Relaxed surfaces of GaAlMgO4 (P4122)

Miller indices refer to the conventional cell with roughly a = 5.8 Å, c = 8.2 Å. A slab's termination, or an adsorbate's site, needn't be the most stable one. Unless it was free, the lattice is the bulk crystal's, which may come from another functional.

A (001) slab (16 Al, 16 Ga, 16 Mg and 64 O atoms), relaxed in r2SCAN with the first 54 atoms held:
112
Lattice="5.8111 0 0 0 11.6221 0 0 0 30.7256" pbc="T T F"
O 3.023 1.5 12.151
O 5.636 1.499 12.222
O 3.023 7.311 12.151
O 5.636 7.31 12.222
Ga 4.325 0 12.287
Al 4.324 2.906 12.287
Ga 4.325 5.811 12.287
Al 4.324 8.717 12.287
O 3.023 4.311 12.422
O 5.636 4.312 12.351
O 3.023 10.122 12.422
O 5.636 10.123 12.351
Mg 1.453 1.453 13.312
Mg 1.453 7.264 13.312
O 4.311 3.023 14.202
O 4.311 8.834 14.202
Ga 0 4.325 14.337
Al 2.906 4.324 14.337
O 4.312 5.636 14.273
Ga 0 10.136 14.337
Al 2.906 10.135 14.337
O 4.312 11.447 14.273
O 1.499 5.636 14.402
O 1.499 11.447 14.402
O 1.5 3.023 14.473
O 1.5 8.834 14.473
Mg 4.358 1.453 15.363
Mg 4.358 7.264 15.363
O 0.175 4.312 16.324
O 2.788 4.311 16.252
O 0.175 10.123 16.324
O 2.788 10.122 16.252
Ga 1.486 0 16.388
Al 1.487 2.906 16.388
Ga 1.486 5.811 16.388
Al 1.487 8.717 16.388
O 0.175 1.499 16.453
O 2.788 1.5 16.524
O 0.175 7.31 16.453
O 2.788 7.311 16.524
Mg 4.358 4.358 17.413
Mg 4.358 10.169 17.413
O 1.5 2.788 18.303
O 1.5 8.599 18.303
O 1.499 0.175 18.374
Ga 0 1.486 18.439
Al 2.906 1.487 18.439
O 1.499 5.986 18.374
Ga 0 7.297 18.439
Al 2.906 7.298 18.439
O 4.312 0.175 18.503
O 4.312 5.986 18.503
O 4.311 2.788 18.575
O 4.311 8.599 18.575
O 2.685 4.306 8.031
O 0.146 10.14 8.048
O 2.792 10.142 8.004
O 0.231 4.302 8.108
O 0.187 1.396 8.212
O 0.2 7.421 8.216
Mg 4.375 0.034 8.257
O 2.775 1.407 8.292
Al 1.469 2.959 8.303
Ga 1.466 5.75 8.265
O 2.765 7.418 8.297
Mg 4.375 8.724 8.282
Ga 1.478 11.556 8.344
Al 1.478 8.794 8.367
Mg 4.344 4.355 9.028
O 1.499 2.766 10.14
O 1.496 0.186 10.248
O 1.497 6.004 10.195
O 1.496 8.6 10.184
O 4.317 0.233 10.254
Al 2.915 1.503 10.261
Ga 5.798 1.514 10.268
O 4.305 5.944 10.287
Al 2.911 7.277 10.255
Ga 5.801 7.264 10.263
O 4.317 8.54 10.309
O 4.306 2.826 10.357
Mg 1.453 4.364 11.27
Mg 1.45 10.176 11.291
Mg 1.477 4.373 19.44
Mg 1.461 10.159 19.43
O 3.013 1.499 20.434
O 5.602 1.493 20.384
O 3.012 7.318 20.394
Ga 4.339 11.616 20.449
Al 4.339 2.919 20.461
O 3.07 4.295 20.545
O 5.671 4.261 20.508
O 5.669 7.327 20.461
Al 4.324 8.687 20.52
O 5.653 10.16 20.507
Ga 4.361 5.856 20.556
O 3.045 10.17 20.551
Mg 1.274 1.454 21.547
Mg 1.471 7.279 21.74
O 4.375 2.981 22.444
Ga 0.096 4.324 22.439
Al 2.907 4.356 22.379
O 4.267 8.946 22.405
Ga 5.795 10.079 22.448
Al 2.882 10.16 22.391
O 4.359 5.493 22.491
O 4.488 11.477 22.545
O 1.529 5.517 22.597
O 1.881 0.016 22.73
O 1.693 2.988 22.714
O 1.476 9.05 22.672
Mg 3.358 1.409 22.989

A (001) slab (16 Al, 16 Ga, 16 Mg and 64 O atoms), relaxed in r2SCAN:
112
Lattice="8.2181 0 0 0 8.2181 0 0 0 30.7256" pbc="T T F"
Mg 5.427 0.769 7.802
O 3.229 0.823 8.033
O 7.028 4.876 8.047
O 5.367 2.956 8.094
O 1.309 7.381 8.111
O 7.302 1.163 8.196
O 3.299 5.328 8.237
Ga 1.165 1.022 8.292
O 0.883 2.912 8.328
Al 7.224 3.086 8.347
Ga 5.184 5.033 8.29
O 5.048 7.133 8.287
Al 3.114 7.202 8.345
Mg 0.013 6.151 8.975
Mg 3.965 2.196 9.234
Ga 7.216 0.999 10.241
O 0.971 1.168 10.238
O 7.321 2.984 10.188
Al 1 3.121 10.231
Ga 3.027 5.16 10.207
O 5.058 5.261 10.223
O 3.244 7.126 10.184
Al 5.159 7.176 10.233
O 5.198 0.91 10.266
O 1.05 5.043 10.329
O 7.071 7.251 10.272
O 2.883 3.212 10.357
Mg 6.185 4.099 11.302
Mg 2.07 8.192 11.306
O 5.206 7.321 12.134
O 7.03 0.927 12.209
O 1.069 3.22 12.164
O 2.912 5.061 12.224
Al 5.115 1.009 12.266
O 5.041 2.918 12.348
Ga 3.045 3.082 12.321
Al 0.999 5.122 12.275
Ga 7.181 7.157 12.28
O 3.211 1.086 12.419
O 7.312 5.191 12.436
O 0.935 7.033 12.369
Mg -0.001 2.052 13.303
Mg 4.118 6.17 13.297
O 5.027 1.076 14.196
O 0.912 5.19 14.21
Al 3.115 1.001 14.337
O 3.179 2.926 14.284
Ga 5.169 3.051 14.342
Al 7.224 5.115 14.344
O 7.282 7.036 14.276
Ga 1.051 7.163 14.348
O 1.19 0.938 14.397
O 5.297 5.042 14.394
O 7.146 3.196 14.473
O 3.038 7.309 14.468
Mg 2.054 4.112 15.366
Mg 6.163 8.215 15.36
O 3.037 0.913 16.253
O 5.299 3.171 16.328
O 7.147 5.018 16.258
O 1.188 7.286 16.331
Ga 1.06 1.058 16.384
O 7.288 1.184 16.441
Al 7.224 3.108 16.389
Ga 5.16 5.164 16.377
O 3.173 5.291 16.45
Al 3.115 7.213 16.382
O 0.918 3.033 16.53
O 5.021 7.137 16.515
Mg 4.109 2.057 17.422
Mg 0.009 6.157 17.428
O 7.321 3.023 18.307
O 3.203 7.136 18.29
Ga 7.154 1.027 18.405
O 0.932 1.191 18.377
Ga 3.072 5.17 18.446
O 5.044 5.294 18.357
Al 1.006 3.1 18.46
O 2.921 3.183 18.517
Al 5.108 7.205 18.451
O 7.021 7.266 18.502
O 5.178 0.89 18.561
O 1.097 5.006 18.592
Mg 2.076 0.01 19.424
Mg 6.179 4.135 19.419
O 6.992 0.897 20.368
O 5.159 7.284 20.397
Al 5.109 0.988 20.495
O 3.212 1.125 20.537
O 5.08 2.941 20.488
Ga 3.107 3.11 20.484
O 1.089 3.199 20.46
O 2.962 5.077 20.454
Al 1.05 5.151 20.492
O 7.353 5.201 20.542
O 0.949 7.067 20.502
Ga 7.136 7.167 20.519
Mg 8.074 1.913 21.492
Mg 4.122 6.176 21.75
Al 3.115 1.024 22.379
O 4.992 1.197 22.397
Ga 5.274 3.087 22.434
Al 7.223 5.125 22.381
O 0.939 5.194 22.439
Ga 1.075 7.294 22.436
O 3.193 2.946 22.53
O 7.408 7 22.489
O 1.258 1.153 22.632
O 5.418 4.946 22.615
O 7.338 3.286 22.693
O 2.919 7.451 22.679
Mg 1.318 3.34 22.924

A (001) slab (8 Al, 8 Ga, 8 Mg and 32 O atoms), relaxed in r2SCAN with the first 25 atoms held:
56
Lattice="5.8111 0 0 0 5.8111 0 0 0 29.836" pbc="T T F"
Ga 4.325 0 11.397
Al 4.324 2.906 11.397
O 3.023 4.311 11.533
O 5.636 4.312 11.462
Mg 1.453 1.453 12.422
O 4.311 3.023 13.312
Ga 0 4.325 13.448
Al 2.906 4.324 13.448
O 4.312 5.636 13.383
O 1.499 5.636 13.512
O 1.5 3.023 13.584
Mg 4.358 1.453 14.473
O 0.175 4.312 15.434
O 2.788 4.311 15.363
Ga 1.486 0 15.499
Al 1.487 2.906 15.499
O 0.175 1.499 15.563
O 2.788 1.5 15.634
Mg 4.358 4.358 16.524
O 1.5 2.788 17.413
O 1.499 0.175 17.485
Ga 0 1.486 17.549
Al 2.906 1.487 17.549
O 4.312 0.175 17.614
O 4.311 2.788 17.685
O 2.695 4.31 7.205
O 0.251 4.31 7.288
O 0.301 1.502 7.363
Ga 1.484 5.741 7.417
O 2.683 1.501 7.46
Al 1.485 2.977 7.474
Mg 4.357 4.361 8.17
Ga 5.784 1.479 9.324
O 1.495 2.767 9.337
O 1.492 0.198 9.39
O 4.305 0.162 9.425
Al 2.905 1.48 9.36
O 4.307 2.791 9.486
Mg 1.449 4.367 10.379
O 3.041 1.5 11.319
O 5.618 1.498 11.39
Mg 1.466 4.36 18.519
O 5.598 1.499 19.533
O 3.02 1.498 19.56
Al 4.35 2.91 19.577
Ga 4.352 5.799 19.559
O 3.072 4.311 19.673
O 5.688 4.314 19.706
Mg 1.314 1.459 20.628
Al 2.937 4.336 21.501
O 4.339 3.035 21.572
Ga 0.136 4.338 21.69
O 4.342 5.611 21.668
O 1.706 3.011 21.832
O 1.704 5.68 21.776
Mg 3.381 1.434 22.188

A (110) slab (12 Al, 12 Ga, 12 Mg and 48 O atoms), relaxed in r2SCAN:
84
Lattice="8.2028 0 0 0 8.2181 0 0 0 26.6471" pbc="T T F"
Mg 0.354 6.893 7.872
O 0.257 0.82 8.042
O 1.882 2.786 8.088
O 4.259 5.352 8.085
O 6.132 7.038 8.065
O 2.236 7.262 8.206
O 3.954 0.795 8.26
Al 2.093 0.987 8.33
Ga 0.048 2.961 8.309
O 6.36 3.16 8.334
O 8.134 5.032 8.279
Ga 6.105 5.104 8.319
Al 4.206 7.161 8.322
Mg 3.073 4.085 8.997
Mg 7.004 0.164 9.174
O 2.14 0.887 10.181
Ga 4.115 1.091 10.193
O 8.098 3.18 10.246
O 0.073 7.032 10.183
Ga 2.108 7.122 10.241
O 4.078 7.267 10.174
O 4.229 3.064 10.322
Al 6.155 3.111 10.263
O 6.327 4.995 10.252
Al 0.028 5.088 10.254
O 1.939 5.159 10.327
O 6.067 1.23 10.389
Mg 1.047 2.036 11.307
Mg 5.155 6.126 11.31
O 4.165 1.207 12.217
O 6.009 3.051 12.197
O 0.145 5.209 12.161
O 1.974 7.023 12.201
Ga 6.142 1.067 12.346
Al 4.103 3.122 12.256
O 2.19 3.205 12.347
Al 2.064 5.104 12.26
Ga 8.196 7.177 12.292
O 8.131 0.921 12.445
O 3.963 5.023 12.363
O 6.226 7.286 12.45
Mg 7.191 4.12 13.329
Mg 3.09 8.208 13.319
O 4.029 3.188 14.202
O 2.125 5.041 14.197
O 6.292 0.904 14.3
Ga 2.04 3.042 14.301
O 8.065 7.304 14.284
Al 0.002 0.987 14.391
O 0.064 2.903 14.43
Ga 4.095 5.15 14.355
O 6.076 5.304 14.446
Al 6.166 7.223 14.387
O 1.908 1.058 14.451
O 4.246 7.118 14.486
Mg 5.149 2.073 15.34
Mg 1.054 6.201 15.337
O 0.127 1.045 16.325
O 1.966 2.879 16.258
O 6.041 7.168 16.32
O 3.997 0.93 16.401
Al 2.054 0.998 16.384
Ga 6.209 5.205 16.406
Al 4.129 7.239 16.393
O 2.226 7.332 16.395
Ga 0.013 3.018 16.454
O 6.241 3.222 16.466
O 8.179 5.06 16.473
O 4.175 5.295 16.464
Mg 2.902 3.945 17.474
Mg 7.175 0.024 17.65
O 2.259 0.949 18.313
Ga 4.149 1.148 18.338
Al 6.194 3.122 18.317
Al 0.105 5.166 18.325
Ga 2.004 7.223 18.328
O 8.055 3.314 18.387
O 6.338 5.065 18.442
O 4.032 7.295 18.368
O 5.983 1.323 18.559
O 4.359 3.289 18.605
O 2.031 5.289 18.582
O 0.157 6.975 18.562
Mg 4.456 5.434 18.775

A (210) slab (16 Al, 16 Ga, 16 Mg and 64 O atoms), relaxed in r2SCAN:
112
Lattice="8.2028 0 0 0 12.9939 0 0 0 24.7885" pbc="T T F"
O 4.189 8.653 7.243
O 7.837 8.597 7.324
O 2.447 4.869 7.449
Ga 6.028 8.729 7.534
O 5.851 10.594 7.704
Mg 3.041 7.026 7.815
O 5.909 4.129 7.947
Mg 8.2 10.448 7.936
O 2.092 10.588 7.946
Ga 4.041 4.279 7.997
Al 3.985 10.365 7.994
O 0.085 12.411 8.338
O 7.959 5.991 8.533
O 3.932 12.184 8.525
Mg 6.066 12.354 8.588
Al 2.02 12.33 8.663
Al 6.228 5.822 8.816
O 4.39 6.004 8.773
Mg 1.061 4.625 8.904
O 1.911 1.105 8.961
Al 8.184 7.736 9.031
O 6.253 7.701 9.135
Ga 0.058 1.16 9.243
O 6.284 1.25 9.236
O 1.886 7.774 9.2
Ga 6.141 3.174 9.667
O 4.094 3.446 9.725
O 8.152 3.079 9.754
O 0.086 9.563 9.765
Ga 2.012 9.679 9.833
O 3.953 9.858 9.769
Mg 3.02 1.926 10.349
O 2.088 11.645 10.379
O 5.993 5.088 10.462
O 2.162 5.274 10.502
Al 4.085 5.26 10.538
Mg 5.057 8.417 10.501
Ga 4.04 11.75 10.517
O 5.987 11.884 10.565
O 0.097 7.243 10.973
O 8.048 0.764 11.121
Al 1.986 7.094 11.054
O 4.176 0.604 11.225
Al 6.109 0.676 11.165
O 3.906 7.02 11.197
O 6.263 2.5 11.559
O 1.942 8.938 11.618
Al 8.177 2.567 11.702
Ga 8.109 9.067 11.665
O 1.882 2.583 11.834
Mg 7.185 5.865 11.776
Mg 0.988 12.348 11.833
O 6.139 9.173 11.92
O 3.968 4.68 12.315
O 0.038 4.341 12.374
Ga 2.016 4.508 12.369
Ga 6.118 11.085 12.419
O 4.14 11.252 12.415
O 8.07 10.913 12.474
O 2.038 6.42 12.868
O 5.984 0.015 12.955
Mg 5.09 3.245 12.956
Mg 3.084 9.727 13.012
Al 4.076 0.032 13.087
Ga 4.008 6.525 13.124
O 2.162 0.099 13.229
O 6.044 6.654 13.17
Al 2.008 1.923 13.624
O 0.074 1.995 13.564
O 8.007 8.572 13.591
O 3.946 1.834 13.667
Al 6.087 8.499 13.735
O 4.198 8.35 13.815
O 1.886 3.708 14.224
Ga 8.142 3.843 14.271
Mg 0.956 7.176 14.288
O 6.263 10.319 14.287
Al 8.186 10.333 14.25
O 1.892 10.505 14.327
Mg 7.122 0.672 14.44
O 6.189 3.948 14.409
O 8.054 5.734 15.019
Ga 6.113 5.914 14.956
O 4.187 6.029 15.023
O 4.051 12.514 15.035
O 8.196 12.147 15.063
Ga 2.04 12.419 15.122
Ga 4.159 1.439 15.546
O 2.183 1.349 15.553
O 5.987 7.819 15.588
O 2.152 7.892 15.654
O 6.013 1.494 15.828
Al 4.082 7.857 15.757
Mg 5.162 10.967 15.885
O 0.289 9.588 16.015
Al 2.127 9.77 15.973
Al 6.121 3.263 16.126
Mg 1.965 3.238 16.201
O 8.034 3.409 16.263
O 3.858 9.602 16.256
O 4.186 3.182 16.451
O 6.193 5.004 16.843
Al 8.086 5.228 16.794
Ga 8.142 11.314 16.791
O 1.807 11.464 16.841
Mg 4.099 5.145 16.852
Mg 7.143 8.567 16.974
O 1.75 4.999 17.084
Ga 1.927 6.864 17.255
O 6.549 10.723 17.34
O 0.088 6.94 17.545
O 3.735 6.996 17.464

A (100) slab (16 Al, 16 Ga, 16 Mg and 64 O atoms), relaxed in r2SCAN:
112
Lattice="8.2028 0 0 0 11.6221 0 0 0 25.9421" pbc="T T F"
O 1.604 3.378 7.254
O 2.497 8.244 7.254
O 6.35 4.246 7.39
O 5.954 7.377 7.39
Ga 0.016 4.158 7.495
Ga 4.086 7.464 7.495
Mg 0.969 1.62 8.5
Mg 2.974 4.195 8.496
Mg 1.127 7.427 8.496
Mg 3.133 10.002 8.5
O 4.321 0.012 8.588
O 0.018 5.683 8.646
Ga 6.152 5.811 8.553
O 4.083 5.94 8.646
O 7.983 11.61 8.588
O 4.295 2.835 8.695
O 8.009 8.787 8.695
Ga 6.152 0 8.895
Al 6.022 3.102 8.898
Al 6.283 8.521 8.898
O 7.865 2.955 8.96
O 4.44 8.667 8.96
Al 4.043 1.469 9.888
Al 0.059 10.153 9.888
O 2.172 1.498 10.049
O 5.961 1.536 9.967
O 1.93 10.124 10.049
O 6.343 10.086 9.967
O 6.268 4.466 10.07
O 6.036 7.156 10.07
O 1.884 4.316 10.196
Al 8.177 4.371 10.217
O 2.218 7.306 10.196
Al 4.127 7.251 10.217
Ga 2.051 0 11.385
O 4.022 0.173 11.373
O 3.944 2.788 11.428
O 0.158 8.834 11.428
O 0.08 11.449 11.373
Mg 7.221 1.469 11.49
Al 2.059 2.918 11.474
Ga 2.051 5.811 11.52
Al 2.042 8.704 11.474
Mg 5.083 10.153 11.49
O 0.137 3.054 11.568
Mg 5.09 4.362 11.619
O 0.089 5.651 11.569
O 4.013 5.971 11.569
Mg 7.214 7.26 11.619
O 3.965 8.568 11.568
O 2.109 1.48 12.712
O 1.992 10.143 12.712
O 2.009 4.31 12.838
O 2.092 7.312 12.838
Ga 4.13 1.481 12.856
Ga 8.174 10.141 12.856
O 6.111 1.501 13.104
Ga 0.029 4.33 13.086
Ga 4.073 7.292 13.086
O 6.194 10.121 13.104
O 6.211 4.332 13.23
O 6.093 7.291 13.23
Mg 0.989 1.449 14.323
Mg 3.113 10.173 14.323
Ga 6.152 0 14.422
O 4.19 0.16 14.373
O 4.238 2.757 14.374
O 8.066 8.865 14.374
O 8.114 11.462 14.373
Al 6.16 2.893 14.468
O 8.045 3.023 14.514
Mg 3.119 4.342 14.452
Mg 0.982 7.28 14.452
O 4.259 8.599 14.514
Al 6.144 8.729 14.468
O 8.123 5.638 14.569
Ga 6.152 5.811 14.557
O 4.181 5.984 14.569
Al 4.076 1.44 15.726
O 5.985 1.495 15.746
O 6.319 10.127 15.746
Al 0.026 10.182 15.726
O 2.167 1.345 15.872
O 6.273 4.313 15.893
O 6.031 7.309 15.893
O 1.934 10.277 15.872
O 1.86 4.275 15.975
O 2.242 7.347 15.975
Al 8.144 4.342 16.055
Al 4.16 7.28 16.055
Al 1.92 2.71 17.044
O 3.763 2.856 16.982
Ga 2.051 5.811 17.048
O 0.338 8.766 16.982
Al 2.181 8.913 17.044
O 0.194 2.976 17.247
O 3.908 8.646 17.247
O 4.12 0.128 17.296
O 8.184 11.494 17.296
Ga 2.051 0 17.389
Mg 7.076 1.616 17.446
Mg 5.07 4.191 17.442
O 0.22 5.799 17.355
O 3.882 5.823 17.355
Mg 7.234 7.432 17.442
Mg 5.228 10.006 17.446
Ga 4.117 1.653 18.447
Ga 8.187 9.969 18.447
O 2.249 1.566 18.553
O 1.852 10.057 18.553
O 5.705 2.433 18.688
O 6.599 9.189 18.688

A (110) slab (24 Al, 24 Ga, 24 Mg and 96 O atoms), relaxed in r2SCAN with the first 60 atoms held:
168
Lattice="8.2181 0 0 0 16.4056 0 0 0 26.6471" pbc="T T F"
Mg 6.163 3.076 11.269
Mg 2.055 7.177 11.269
Mg 6.163 11.279 11.269
Mg 2.055 15.38 11.269
O 3.032 2.186 12.18
O 1.184 4.037 12.206
O 7.035 6.217 12.206
O 5.186 8.067 12.18
O 3.032 10.389 12.18
O 1.184 12.24 12.206
O 7.035 14.419 12.206
O 5.186 16.27 12.18
Ga 7.167 0 12.32
Ga 1.051 2.051 12.32
Al 3.106 4.101 12.272
O 5.02 4.237 12.346
O 3.198 6.016 12.346
Al 5.112 6.152 12.272
Ga 7.167 8.203 12.32
Ga 1.051 10.253 12.32
Al 3.106 12.304 12.272
O 5.02 12.44 12.346
O 3.198 14.219 12.346
Al 5.112 14.355 12.272
O 0.936 0.065 12.453
O 7.282 1.986 12.453
O 0.936 8.267 12.453
O 7.282 10.189 12.453
Mg 4.109 1.025 13.323
Mg 0 5.127 13.324
Mg 4.109 9.228 13.323
Mg 0 13.33 13.324
O 3.173 4.166 14.195
O 5.046 6.088 14.195
O 3.173 12.369 14.195
O 5.046 14.29 14.195
O 7.307 0.136 14.301
O 0.911 1.915 14.301
Ga 5.16 4.101 14.327
Ga 3.058 6.152 14.327
O 7.307 8.339 14.301
O 0.911 10.118 14.301
Ga 5.16 12.304 14.327
Ga 3.058 14.355 14.327
Al 1.003 0 14.375
O 5.293 2.115 14.442
Al 7.215 2.051 14.375
O 2.925 8.138 14.442
Al 1.003 8.203 14.375
O 5.293 10.318 14.442
Al 7.215 10.253 14.375
O 2.925 16.341 14.442
O 7.141 3.966 14.467
O 1.077 6.288 14.467
O 7.141 12.168 14.467
O 1.077 14.491 14.467
Mg 2.054 3.076 15.378
Mg 6.164 7.177 15.378
Mg 2.054 11.279 15.378
Mg 6.164 15.38 15.378
O 7.191 2.153 8.022
O 1.027 8.1 8.022
O 7.191 10.356 8.022
O 1.027 16.303 8.022
O 5.381 3.958 8.073
O 2.837 6.296 8.073
O 5.381 12.161 8.074
O 2.837 14.498 8.074
O 0.829 4.173 8.212
O 7.389 6.08 8.212
O 0.829 12.376 8.213
O 7.389 14.284 8.213
Mg 7.201 0.025 8.268
O 5.116 0.177 8.292
O 3.102 1.874 8.292
Mg 1.017 2.026 8.266
Ga 5.18 2.118 8.319
Al 7.177 4.075 8.316
Al 1.041 6.179 8.316
Ga 3.038 8.135 8.319
Mg 7.201 8.227 8.266
O 5.116 8.38 8.292
O 3.102 10.077 8.292
Mg 1.017 10.229 8.268
Ga 5.18 10.322 8.319
Al 7.178 12.278 8.316
Al 1.04 14.381 8.316
Ga 3.038 16.337 8.319
Mg 4.109 5.127 9.031
Mg 4.109 13.33 9.031
O 7.278 4.193 10.149
O 0.94 6.06 10.149
O 7.278 12.396 10.149
O 0.94 14.263 10.149
O 3.224 0.127 10.232
O 4.994 1.923 10.232
Ga 1.085 4.11 10.245
Ga 7.133 6.143 10.245
O 3.224 8.33 10.232
O 4.994 10.126 10.232
Ga 1.085 12.313 10.245
Ga 7.133 14.346 10.245
Al 3.11 2.064 10.286
O 1.227 2.16 10.286
O 3.069 3.987 10.328
O 5.149 6.267 10.328
O 6.991 8.094 10.286
Al 5.108 8.19 10.286
Al 3.111 10.266 10.286
O 1.227 10.363 10.286
O 3.069 12.19 10.328
O 5.149 14.47 10.328
O 6.991 16.296 10.286
Al 5.107 16.393 10.286
O 7.096 2.23 16.341
O 5.268 4.078 16.343
O 2.95 6.176 16.343
O 1.122 8.023 16.341
O 7.096 10.433 16.341
O 5.268 12.281 16.343
O 2.95 14.378 16.343
O 1.122 16.226 16.341
Ga 5.144 2.092 16.399
Al 7.197 4.113 16.359
O 0.914 4.257 16.413
O 7.305 5.996 16.413
Al 1.021 6.141 16.359
Ga 3.074 8.162 16.399
Ga 5.144 10.295 16.399
Al 7.197 12.315 16.359
O 0.914 12.46 16.413
O 7.305 14.199 16.413
Al 1.021 14.344 16.359
Ga 3.074 16.364 16.399
O 5.026 0.068 16.497
O 3.193 1.982 16.496
O 5.025 8.271 16.496
O 3.192 10.186 16.497
Mg 4.109 5.127 17.624
Mg 4.109 13.33 17.625
Al 3.06 2.07 18.329
Ga 1.101 4.063 18.326
O 7.378 4.113 18.349
O 0.84 6.141 18.349
Ga 7.117 6.19 18.326
Al 5.158 8.184 18.329
Al 3.06 10.272 18.329
Ga 1.102 12.266 18.325
O 7.378 12.316 18.349
O 0.84 14.343 18.349
Ga 7.117 14.393 18.325
Al 5.158 16.387 18.329
Mg 0.998 0.016 18.366
O 3.147 0.204 18.429
O 5.071 1.848 18.429
Mg 7.221 2.035 18.364
Mg 0.997 8.219 18.364
O 3.147 8.406 18.429
O 5.071 10.05 18.429
Mg 7.22 10.238 18.366
O 1.133 2.055 18.611
O 2.94 3.863 18.585
O 5.279 6.391 18.585
O 7.085 8.199 18.611
O 1.134 10.257 18.612
O 2.94 12.065 18.586
O 5.278 14.594 18.586
O 7.085 16.402 18.612
